Relaxed point defects in HgZn3S4 (Pmn21)

Each is one defect in a periodic cell, named by the atoms that it adds and removes. Nearby atoms may have rearranged, and its site needn't be the most stable one. Unless it was free, the lattice is the bulk crystal's, which may come from another functional.

Sb in place of one S atom (Hg8S31SbZn24, charge -1), loosely relaxed in r2SCAN:
64
Lattice="7.7884 6.7392 -6.4004 7.7884 -6.7392 -6.4004 -7.7884 6.7392 -6.4004" pbc="T T T"
Zn 7.788 5.362 -15.989
Hg 3.974 5.674 -16.016
S 2.08 2.345 -13.778
S 5.725 2.287 -13.701
S 9.849 2.286 -13.701
S 2.046 9.028 -13.698
S 7.786 5.369 -13.624
S 3.912 5.667 -13.465
Zn 1.973 4.464 -12.853
Zn 1.908 11.202 -12.854
Hg 7.786 1.086 -12.799
Zn 3.852 1.208 -12.833
Zn 11.721 1.207 -12.833
Zn 5.815 4.445 -12.817
Zn 9.758 4.444 -12.817
Hg -0.003 7.83 -12.763
Zn 3.881 7.908 -12.811
Hg -0.002 1.114 -12.734
S 5.942 -2.257 -10.483
S 9.631 -2.258 -10.482
S 3.973 1.323 -10.499
S 11.598 1.322 -10.5
S 5.95 4.424 -10.495
S 9.623 4.424 -10.496
S -1.897 4.511 -10.515
S 1.892 4.511 -10.513
S 3.92 8.019 -10.493
S -1.859 11.06 -10.519
S 1.856 11.06 -10.519
Sb -0.004 1.055 -10.156
S 7.786 1.069 -10.25
S -0.002 7.791 -10.223
Zn 7.787 5.581 -9.673
Zn 7.787 -1.172 -9.596
Hg 3.811 -1.064 -9.615
Zn 5.891 2.27 -9.623
Zn 9.681 2.27 -9.624
Zn -2.078 2.362 -9.607
Zn 2.071 2.36 -9.608
Zn -0.003 5.523 -9.635
Zn -1.969 8.939 -9.628
Zn 1.966 8.938 -9.628
Hg -3.937 5.663 -9.539
Hg 3.933 5.663 -9.537
S 5.704 -4.395 -7.378
S 7.786 5.411 -7.368
S 7.787 -1.296 -7.27
S 5.737 2.29 -7.298
S -0.001 5.429 -7.294
S -2.12 2.365 -7.241
S 2.116 2.364 -7.241
S 3.873 -1.073 -7.064
S -3.928 5.677 -7.01
S 3.923 5.676 -7.01
Zn 5.812 -2.276 -6.455
Hg -0.003 1.106 -6.515
Zn 5.875 4.464 -6.454
Zn 3.904 1.169 -6.409
Zn -1.971 4.512 -6.398
Zn 1.967 4.51 -6.398
S 3.865 1.281 -4.091
S -0.002 1.095 -3.915
Zn -1.928 2.3 -3.283
Zn 1.923 2.299 -3.283

Sb in place of one S atom (Hg8S31SbZn24, charge +1), loosely relaxed in r2SCAN:
64
Lattice="7.7884 6.7392 -6.4004 7.7884 -6.7392 -6.4004 -7.7884 6.7392 -6.4004" pbc="T T T"
S 5.895 4.407 -16.931
S 9.658 4.479 -16.876
Zn 7.738 5.396 -15.974
S 2.086 2.242 -13.81
S 5.711 2.311 -13.663
S 9.899 2.314 -13.722
S 2.089 9.062 -13.679
S 7.786 5.374 -13.648
S 3.926 5.693 -13.522
Zn 1.964 4.505 -13.192
Hg 0.065 1.056 -12.783
Zn 3.889 1.17 -12.79
Zn 11.727 1.202 -12.821
Zn 5.801 4.471 -12.772
Zn 9.776 4.459 -12.845
Zn 3.92 7.922 -12.835
Zn 1.937 11.202 -12.795
Hg 7.825 1.252 -12.739
Sb 1.497 4.145 -10.693
S -1.11 4.35 -10.566
S 5.966 -2.348 -10.522
S 9.654 -2.288 -10.501
S 3.913 1.22 -10.454
S 11.747 1.45 -10.497
S 9.523 4.419 -10.512
S 3.926 8.071 -10.508
S 5.711 4.502 -10.445
S 0.007 8.014 -10.276
S -0.021 0.855 -10.237
S 7.788 1.158 -10.233
Zn 7.775 -1.125 -9.778
Hg 11.714 -0.969 -9.672
Zn 2.018 9.084 -9.653
Zn -1.793 2.222 -9.626
Zn 5.81 2.325 -9.632
Zn 9.75 2.282 -9.593
Zn 7.624 5.529 -9.628
Zn -1.981 9.06 -9.577
Hg 3.972 -1.159 -9.502
Zn 1.91 1.931 -9.482
Hg 3.403 5.759 -9.542
Zn -0.029 6.011 -9.296
S 7.792 -1.214 -7.467
S 5.796 -4.438 -7.28
S -2.027 2.315 -7.325
S 5.721 2.304 -7.301
S 7.789 5.408 -7.298
S 2.065 2.231 -7.206
S 0.023 5.501 -7.124
S -3.885 5.642 -7.018
S 3.902 5.686 -7.024
S 3.98 -1.138 -6.946
Zn 5.989 -2.271 -6.482
Zn 5.829 4.465 -6.463
Hg -0.04 1.029 -6.372
Zn 3.938 1.13 -6.42
Hg 7.798 1.109 -6.445
Zn -1.944 4.441 -6.437
Zn 2.017 4.442 -6.423
S 3.937 1.269 -4.092
S -0.005 1.043 -3.845
Zn 1.936 2.258 -3.322
Zn -1.907 2.245 -3.211
Hg 3.461 -0.921 -3.041

Sb in place of one S atom (Hg8S31SbZn24, charge +3), loosely relaxed in r2SCAN:
64
Lattice="7.7884 6.7392 -6.4004 7.7884 -6.7392 -6.4004 -7.7884 6.7392 -6.4004" pbc="T T T"
S 5.909 4.394 -16.926
S 9.679 4.39 -16.928
Zn 7.795 4.97 -15.886
Hg 3.871 5.566 -15.903
S 2.087 2.248 -13.816
S 5.764 2.304 -13.714
S 9.823 2.302 -13.709
S 7.791 5.435 -13.688
S 2.034 9.057 -13.723
S 3.893 5.632 -13.395
Zn 1.975 4.379 -13.005
Zn 3.91 1.204 -12.895
Zn 11.68 1.204 -12.893
Zn 1.912 11.213 -12.865
Hg 7.79 1.073 -12.799
Zn 5.831 4.446 -12.835
Zn 9.752 4.448 -12.836
Zn 3.783 7.869 -12.79
Hg -0.001 1.118 -12.676
S -1.723 4.226 -10.591
S 1.713 4.221 -10.588
S 5.954 -2.313 -10.495
S 9.632 -2.32 -10.5
S 4.014 1.21 -10.536
S 11.586 1.207 -10.53
S 5.981 4.369 -10.505
S 9.61 4.372 -10.507
S 3.862 7.995 -10.49
S 7.801 0.994 -10.274
Sb -0.004 2.384 -10.324
S 0.004 7.805 -10.286
Zn 7.796 -1.233 -9.609
Zn 5.953 2.193 -9.638
Zn 9.648 2.199 -9.639
Zn -0.004 5.643 -9.563
Zn 7.797 5.575 -9.639
Zn -1.934 8.963 -9.626
Zn 1.943 8.961 -9.621
Hg 3.92 -1.165 -9.507
Hg 4.27 5.803 -9.439
Zn -2.776 2.586 -9.296
Zn 2.801 2.602 -9.314
S 5.706 -4.486 -7.422
S 7.789 -1.336 -7.285
S 5.764 2.319 -7.324
S 0.003 5.397 -7.294
S 7.793 5.532 -7.29
S -2.157 2.316 -7.178
S 2.158 2.316 -7.199
S 3.896 -1.099 -6.998
S -3.893 5.652 -7.004
S 3.902 5.651 -7.003
Zn 5.811 -2.355 -6.607
Hg 0.002 1.101 -6.496
Zn 5.887 4.474 -6.462
Zn 4.004 1.139 -6.395
Hg 7.791 1.053 -6.436
Zn -1.949 4.502 -6.389
Zn 1.956 4.497 -6.396
S 3.933 1.259 -4.094
S 0.005 1.056 -3.957
Zn 1.934 2.249 -3.317
Zn -1.924 2.252 -3.325
Hg 3.542 -0.937 -3.043

Sb in place of one S atom (Hg8S31SbZn24, atomic moments summing to 0.6 μB), loosely relaxed in r2SCAN:
64
Lattice="7.7884 6.7392 -6.4004 7.7884 -6.7392 -6.4004 -7.7884 6.7392 -6.4004" pbc="T T T"
S 5.916 4.385 -16.922
S 9.65 4.391 -16.921
Hg 3.897 5.67 -15.986
Zn 7.779 5.244 -15.918
S 2.069 2.327 -13.765
S 5.737 2.311 -13.71
S 9.837 2.311 -13.71
S 2.044 9.048 -13.703
S 7.786 5.425 -13.629
S 3.894 5.666 -13.448
Zn 3.87 1.207 -12.859
Zn 11.705 1.207 -12.862
Zn 1.96 4.449 -12.851
Zn 1.918 11.218 -12.872
Hg -0.003 1.075 -12.765
Hg 7.786 1.09 -12.792
Zn 5.806 4.461 -12.82
Zn 9.766 4.461 -12.821
Hg -0.002 7.827 -12.784
Zn 3.857 7.91 -12.803
S 5.952 -2.284 -10.49
S 9.62 -2.286 -10.491
S 4.01 1.304 -10.521
S 11.561 1.299 -10.524
S -1.859 4.435 -10.503
S 1.862 4.446 -10.504
S 5.948 4.438 -10.502
S 9.625 4.438 -10.502
S 3.889 8.027 -10.486
Sb -0.005 1.103 -10.183
S 7.787 1.065 -10.249
S -0.002 7.8 -10.238
Zn 7.786 5.588 -9.682
Zn 7.787 -1.179 -9.598
Hg 3.885 -1.066 -9.587
Zn -2.188 2.315 -9.567
Zn 2.171 2.32 -9.575
Zn 5.908 2.284 -9.628
Zn 9.666 2.284 -9.629
Zn 0 5.533 -9.624
Hg -3.907 5.644 -9.564
Hg 3.907 5.652 -9.563
Zn -1.953 8.966 -9.633
Zn 1.946 8.969 -9.633
S 5.717 -4.412 -7.365
S 7.787 5.425 -7.372
S 7.787 -1.301 -7.27
S 5.741 2.308 -7.302
S -0.001 5.433 -7.291
S -2.131 2.358 -7.232
S 2.131 2.36 -7.236
S 3.891 -1.074 -7.047
S -3.918 5.678 -7.03
S 3.915 5.678 -7.03
Zn 5.826 -2.29 -6.451
Hg 0.002 1.174 -6.464
Zn 5.867 4.479 -6.473
Zn 3.928 1.17 -6.403
Zn -1.971 4.521 -6.405
Zn 1.969 4.519 -6.406
S 3.895 1.281 -4.085
S -0.002 1.097 -3.9
Zn -1.94 2.282 -3.272
Zn 1.936 2.279 -3.271

Sb in place of one S atom (Hg8S31SbZn24, charge +2, atomic moments summing to 0.6 μB), loosely relaxed in r2SCAN:
64
Lattice="7.7884 6.7392 -6.4004 7.7884 -6.7392 -6.4004 -7.7884 6.7392 -6.4004" pbc="T T T"
S 5.916 4.445 -16.918
S 9.669 4.48 -16.878
Zn 7.768 5.427 -15.978
S 2.09 2.194 -13.841
S 5.721 2.317 -13.671
S 9.894 2.322 -13.71
S 7.789 5.394 -13.659
S 2.096 9.071 -13.677
S 3.913 5.674 -13.488
Zn 1.985 4.43 -13.343
Zn 3.909 1.163 -12.817
Zn 11.713 1.202 -12.814
Zn 5.816 4.469 -12.78
Zn 9.77 4.466 -12.84
Zn 3.901 7.916 -12.816
Zn 1.946 11.212 -12.8
Hg 7.828 1.263 -12.719
Sb 1.457 4.163 -10.737
S 5.954 -2.344 -10.506
S 9.651 -2.289 -10.486
S 3.924 1.248 -10.476
S 11.75 1.441 -10.49
S -1.116 4.352 -10.55
S 9.526 4.417 -10.509
S 3.902 8.036 -10.487
S 5.732 4.494 -10.45
S 0.005 0.917 -10.265
S 0.013 8.004 -10.278
S 7.794 1.144 -10.217
Zn 7.773 -1.136 -9.75
Hg 11.711 -0.97 -9.667
Zn -1.815 2.221 -9.597
Zn 5.839 2.326 -9.625
Zn 9.754 2.282 -9.591
Zn 7.638 5.537 -9.63
Zn -1.966 9.081 -9.586
Zn 2.01 9.083 -9.636
Hg 3.962 -1.169 -9.492
Hg 3.469 5.703 -9.536
Zn 1.964 1.797 -9.447
Zn -0.094 6.026 -9.259
S 7.806 -1.218 -7.416
S 5.778 -4.432 -7.278
S -2.042 2.309 -7.304
S 5.717 2.315 -7.299
S 7.789 5.399 -7.302
S 2.055 2.263 -7.226
S 0.012 5.506 -7.102
S -3.879 5.642 -7.025
S 3.898 5.685 -7.025
S 3.971 -1.123 -6.946
Zn 5.967 -2.271 -6.487
Hg 7.801 1.153 -6.451
Zn 5.829 4.473 -6.453
Hg 7.821 -5.696 -6.442
Hg -0.055 1.031 -6.366
Zn 3.938 1.145 -6.425
Zn -1.953 4.44 -6.426
Zn 2.006 4.473 -6.404
S 3.95 1.285 -4.104
S -0.017 1.051 -3.849
Zn 1.935 2.245 -3.358
Zn -1.926 2.239 -3.213
Hg 3.456 -0.905 -3.047
